Relaxed structures from a DFT study of gaseous TiCl(NMe2)2; name: chlorobis(dimethylamido)titanium

They can include metastable forms and fragments. An ion may have rearranged or come apart. Learned potentials proposed many of the starting structures.

The neutral form of TiCl(NMe2)2 (4 C, 1 Cl, 12 H, 2 N and 1 Ti atoms, doublet), relaxed in ωB97X-D3(BJ):
20
pbc="F F F"
Ti -0.562 -0.532 0.741
Cl -1.764 -1.653 2.299
C -0.244 1.87 2.35
N -0.11 1.278 1.03
C 0.345 2.218 0.025
H 0.725 2.255 2.72
H -0.963 2.711 2.344
H -0.609 1.123 3.074
H 0.373 1.746 -0.97
H -0.333 3.089 -0.043
H 1.36 2.6 0.251
C 1.043 -1.006 -1.725
N -0.033 -1.412 -0.843
C -0.68 -2.647 -1.256
H 1.548 -0.107 -1.339
H 1.808 -1.8 -1.815
H 0.674 -0.779 -2.744
H 0.04 -3.486 -1.3
H -1.474 -2.924 -0.543
H -1.143 -2.544 -2.256

The cation of TiCl(NMe2)2 (4 C, 1 Cl, 12 H, 2 N and 1 Ti atoms, charge +1, singlet), relaxed in ωB97X-D3(BJ):
20
pbc="F F F"
Ti -1.068 -0.376 0.066
Cl -2.546 -1.477 1.233
C -1.516 1.943 1.457
N -0.494 1.239 0.667
C 0.779 1.95 0.599
H -1.188 2.051 2.503
H -1.698 2.941 1.028
H -2.47 1.389 1.457
H 1.535 1.351 0.076
H 0.652 2.911 0.075
H 1.143 2.153 1.619
C 1.086 -0.702 -1.689
N 0.179 -1.381 -0.762
C 0.372 -2.828 -0.649
H 0.805 0.359 -1.809
H 2.126 -0.749 -1.328
H 1.028 -1.176 -2.682
H 1.392 -3.04 -0.288
H -0.351 -3.254 0.059
H 0.235 -3.305 -1.632

The anion of TiCl(NMe2)2 (4 C, 1 Cl, 12 H, 2 N and 1 Ti atoms, charge -1, triplet), relaxed in ωB97X-D3(BJ):
20
pbc="F F F"
Ti -0.449 -0.714 1.037
Cl -0.634 -2.197 2.9
C -0.203 2.032 2.285
N -0.194 1.266 1.068
C -0.025 2.099 -0.092
H 0.748 2.595 2.446
H -1.023 2.788 2.316
H -0.337 1.37 3.16
H -0.02 1.484 -1.007
H -0.838 2.857 -0.202
H 0.932 2.673 -0.07
C 1.322 -1.383 -1.343
N 0.012 -1.472 -0.755
C -0.899 -2.18 -1.615
H 2.007 -0.836 -0.672
H 1.781 -2.381 -1.543
H 1.319 -0.843 -2.321
H -0.564 -3.222 -1.839
H -1.897 -2.254 -1.147
H -1.039 -1.682 -2.605
